Relaxed point defects in Ti5MoN6 (C2/m)

Each is one defect in a periodic cell, named by the atoms that it adds and removes. Nearby atoms may have rearranged, and its site needn't be the most stable one. Unless it was free, the lattice is the bulk crystal's, which may come from another functional.

Pd in place of one Ti atom (Mo8N48PdTi39), relaxed in r2SCAN:
96
Lattice="-3.4411 0 9.7811 10.4048 0 0.0003 -5.2024 9.0152 -0.0002" pbc="T T T"
Ti 0.009 3.042 0.011
Ti 5.199 3.049 0.009
Ti 2.547 1.416 0.052
Ti -2.556 4.5 0.074
Ti -2.681 7.575 0.064
N 3.551 0.003 1.184
N 6.066 1.528 1.212
N -1.736 2.911 1.167
N 3.463 2.971 1.203
N 0.901 4.526 1.217
N 6.108 4.487 1.222
N 3.461 6.039 1.192
N -1.74 6.078 1.197
N 0.862 7.484 1.211
N -4.32 7.372 1.281
N 3.385 8.983 1.31
N 0.936 1.649 1.354
Ti -0.842 1.481 2.409
Ti 4.342 1.487 2.442
Ti 7.007 2.983 2.432
Mo -0.922 4.489 2.429
Ti 1.786 6.034 2.436
Ti -0.876 7.539 2.43
Ti 4.37 7.525 2.414
Mo -3.383 8.985 2.445
Ti 1.805 3.087 2.475
Mo 4.334 4.499 2.512
Ti -3.411 5.95 2.461
Mo 1.659 8.993 2.576
N 0.003 0.003 3.681
N 7.866 1.541 3.689
N 2.631 1.582 3.691
N 5.247 2.935 3.683
N 0.042 2.973 3.694
N -2.64 4.481 3.727
N 2.555 4.547 3.724
N 0.027 6.038 3.67
N 5.252 6.075 3.696
N -2.572 7.415 3.698
N 2.669 7.461 3.694
N -0.112 9.012 3.726
Ti 3.446 -0.001 4.833
Ti 6.098 1.456 4.849
Ti 6.061 4.506 4.847
Ti 0.909 7.566 4.843
Ti 8.669 0.005 4.876
Ti 0.857 1.455 4.943
Ti -1.711 3.038 4.881
Ti 3.484 3.062 4.894
Ti 0.922 4.509 4.94
Ti -1.709 5.977 4.909
Ti 3.484 5.966 4.901
Ti -4.345 7.56 4.936
N 4.421 4.548 6.046
N -3.328 9.008 6.042
N 6.961 0.006 6.119
N -0.896 1.532 6.098
N 4.339 1.541 6.108
N 1.724 2.944 6.106
N -3.477 2.973 6.082
N -0.797 4.473 6.06
N -3.461 6.042 6.117
N 1.714 6.082 6.094
N -6.094 7.48 6.1
N -0.864 7.451 6.083
Mo -5.061 9.005 7.241
Ti 2.619 1.483 7.32
Ti 5.154 3.123 7.313
Mo 2.653 4.513 7.269
Ti -0.029 5.95 7.329
Ti -2.551 7.559 7.349
Ti -2.59 1.522 7.355
Ti -0.039 2.989 7.359
Mo -2.529 4.482 7.356
Ti -5.216 6.021 7.351
Ti 2.606 7.528 7.369
Mo -0.028 8.928 7.396
N 5.998 1.684 8.405
N 0.892 7.336 8.523
N -6.794 8.981 8.489
N 3.414 0.012 8.6
N 0.905 1.543 8.583
N -1.698 2.92 8.625
N 3.498 2.979 8.584
N -4.342 4.525 8.58
N 0.869 4.484 8.561
N 3.512 6.042 8.601
N -1.694 6.073 8.585
N -4.291 7.474 8.574
Pd -3.46 0.339 9.647
Ti 4.421 1.421 9.725
Ti -0.877 4.49 9.732
Ti -0.765 7.587 9.728
Ti 1.751 0.006 9.768
Ti -3.432 5.985 9.772
Ti 1.753 5.981 9.78

Pd in place of one Mo atom (Mo7N48PdTi40), relaxed in r2SCAN:
96
Lattice="-3.4411 0 9.7811 10.4048 0 0.0003 -5.2024 9.0152 -0.0002" pbc="T T T"
Ti 7.773 1.433 0.009
Ti -0.053 3.035 0.043
Ti -2.601 4.507 0.016
Ti 2.584 7.544 0.014
Ti -0.052 5.981 0.06
N 1.063 4.512 1.05
N 3.492 0.009 1.21
N 0.856 1.543 1.223
N 6.045 1.522 1.2
N -1.827 2.904 1.181
N 3.469 2.97 1.204
N 6.059 4.509 1.23
N 3.467 6.045 1.222
N -1.824 6.118 1.164
N -4.349 7.491 1.197
N 0.845 7.484 1.226
N 3.54 9.009 1.171
Pd -0.47 4.492 2.324
Ti -0.912 1.492 2.446
Ti 1.776 3.006 2.448
Ti 6.975 3.038 2.438
Ti -3.409 6.001 2.425
Ti 4.359 7.551 2.443
Mo 1.822 9.006 2.444
Mo 1.733 0.007 2.513
Ti 4.376 1.499 2.454
Ti 1.75 6.016 2.457
Ti -0.91 7.504 2.456
Mo 4.278 4.499 2.555
N -0.059 0.004 3.699
N 5.195 0.001 3.67
N 2.653 1.559 3.692
N 7.82 1.563 3.713
N 5.253 2.948 3.696
N -2.695 4.51 3.72
N 2.495 4.514 3.702
N 5.24 6.067 3.679
N -2.562 7.457 3.712
N 2.636 7.457 3.703
N 0.036 2.868 3.781
N 0.041 6.151 3.779
Ti 3.483 3.074 4.833
Ti 3.479 5.953 4.843
Ti -4.301 7.545 4.841
Ti 8.671 0.011 4.865
Ti 0.904 1.421 4.868
Ti 6.053 1.472 4.92
Ti -1.746 3.061 4.89
Ti 0.856 4.509 4.883
Ti 6.027 4.508 4.89
Ti -1.755 5.942 4.889
Ti 0.847 7.594 4.942
Ti -1.726 9.011 4.884
N 7.025 0.023 6.089
N -0.858 1.522 6.12
N 4.322 1.542 6.086
N -3.478 2.993 6.114
N 1.741 2.959 6.093
N -0.779 4.503 6.063
N 4.349 4.512 6.125
N -3.488 6.031 6.094
N 1.741 6.055 6.11
N -6.066 7.481 6.093
N -0.87 7.49 6.118
N -3.429 8.993 6.124
Ti -2.611 1.499 7.321
Ti 2.652 1.509 7.323
Ti 0.02 3.02 7.312
Ti 5.196 2.998 7.337
Mo -2.485 4.519 7.337
Ti -5.174 6.018 7.344
Ti -0.005 5.993 7.309
Ti -2.601 7.493 7.32
Ti 2.629 7.543 7.325
Mo 5.277 0.021 7.366
Mo 2.598 4.498 7.417
Mo -5.199 8.998 7.44
N -1.802 0.028 8.583
N 0.929 1.569 8.572
N 6.118 1.585 8.601
N -1.688 2.945 8.573
N 3.536 2.941 8.596
N -4.318 4.51 8.567
N 0.84 4.513 8.568
N -1.683 6.079 8.591
N 3.523 6.072 8.576
N -4.265 7.429 8.593
N 0.914 7.45 8.579
N -1.76 8.995 8.558
Ti -0.825 1.471 9.739
Ti 1.805 3.052 9.735
Ti -0.793 4.51 9.692
Ti 1.802 5.967 9.748
Ti -6.035 7.583 9.713
Ti -3.483 9.003 9.738
Ti 6.938 0.009 9.753

Pd in place of one N atom (Mo8N47PdTi40), relaxed in r2SCAN:
96
Lattice="-3.4411 0 9.7811 10.4048 0 0.0003 -5.2024 9.0152 -0.0002" pbc="T T T"
Ti 5.255 0.001 0.049
Ti 5.207 3.048 0.022
Ti 2.645 4.5 0.069
Ti 5.165 5.947 0.063
N 8.71 0.005 1.187
Pd 0.844 1.524 1.195
N 6.044 1.564 1.191
N 3.454 2.932 1.192
N -1.755 3.002 1.206
N 0.879 4.53 1.21
N 6.124 4.505 1.209
N -1.743 6.042 1.206
N 3.429 6.092 1.191
N -4.345 7.467 1.218
N 0.857 7.473 1.21
N -1.687 8.999 1.192
Mo 6.929 0.047 2.433
Ti 4.311 1.475 2.439
Ti 6.924 2.978 2.433
Mo 4.325 4.534 2.392
Ti 1.768 6.012 2.429
Ti 4.313 7.53 2.438
Ti -3.437 5.998 2.459
Ti -0.884 7.495 2.453
Ti -1.078 1.495 2.563
Ti 1.877 3.181 2.566
Mo -0.881 4.52 2.561
Mo -3.335 8.846 2.616
N 5.164 0.003 3.694
N 2.641 1.568 3.689
N 0.047 2.948 3.694
N 5.212 2.979 3.686
N -2.68 4.482 3.704
N 2.605 4.573 3.743
N 5.225 6.046 3.69
N 0.068 6.071 3.701
N 2.635 7.499 3.701
N -5.24 9.008 3.676
N 7.777 1.546 3.76
N -2.52 7.358 3.759
Ti 0.885 1.459 4.845
Ti -1.692 5.946 4.849
Ti -1.75 9.007 4.846
Ti 6.102 1.46 4.881
Ti 3.475 3.049 4.939
Ti -1.699 3.062 4.877
Ti -4.286 4.507 4.931
Ti 0.854 4.502 4.888
Ti 3.459 5.964 4.921
Ti -4.3 7.54 4.871
Ti 0.881 7.554 4.867
Ti -6.884 9.012 4.95
N 1.798 0.009 6.082
N 4.343 1.52 6.111
N -0.874 1.561 6.077
N -3.478 2.944 6.093
N 1.737 2.975 6.091
N -0.837 4.504 6.118
N 4.424 4.517 6.074
N 1.72 6.036 6.085
N -3.471 6.063 6.104
N -6.071 7.476 6.106
N -0.86 7.474 6.105
N 1.779 9.001 6.094
Mo 0.02 0.022 7.324
Ti -2.585 1.487 7.332
Ti 2.606 1.488 7.332
Ti 0.031 2.982 7.307
Ti 5.22 3.055 7.33
Mo 2.684 4.519 7.343
Ti -5.207 6 7.332
Ti 0.039 5.992 7.341
Ti -2.583 7.529 7.316
Ti 2.576 7.492 7.326
Mo -2.654 4.503 7.353
Mo 0.045 9.002 7.404
N -4.441 4.589 8.549
N 0.895 7.358 8.549
N 1.004 1.55 8.551
N 6.116 1.589 8.573
N -1.672 2.979 8.568
N 3.521 2.953 8.581
N 0.866 4.485 8.57
N -1.693 6.029 8.567
N 3.501 6.082 8.596
N -4.29 7.486 8.569
N -6.974 9.013 8.561
N -1.762 9.007 8.571
Ti -0.644 1.444 9.595
Ti -3.481 3.224 9.586
Ti 1.623 8.859 9.588
Ti -3.436 5.984 9.744
Ti -0.833 7.535 9.723
Ti 4.375 1.462 9.762
Ti 4.339 4.521 9.769
Ti -6.055 7.577 9.759
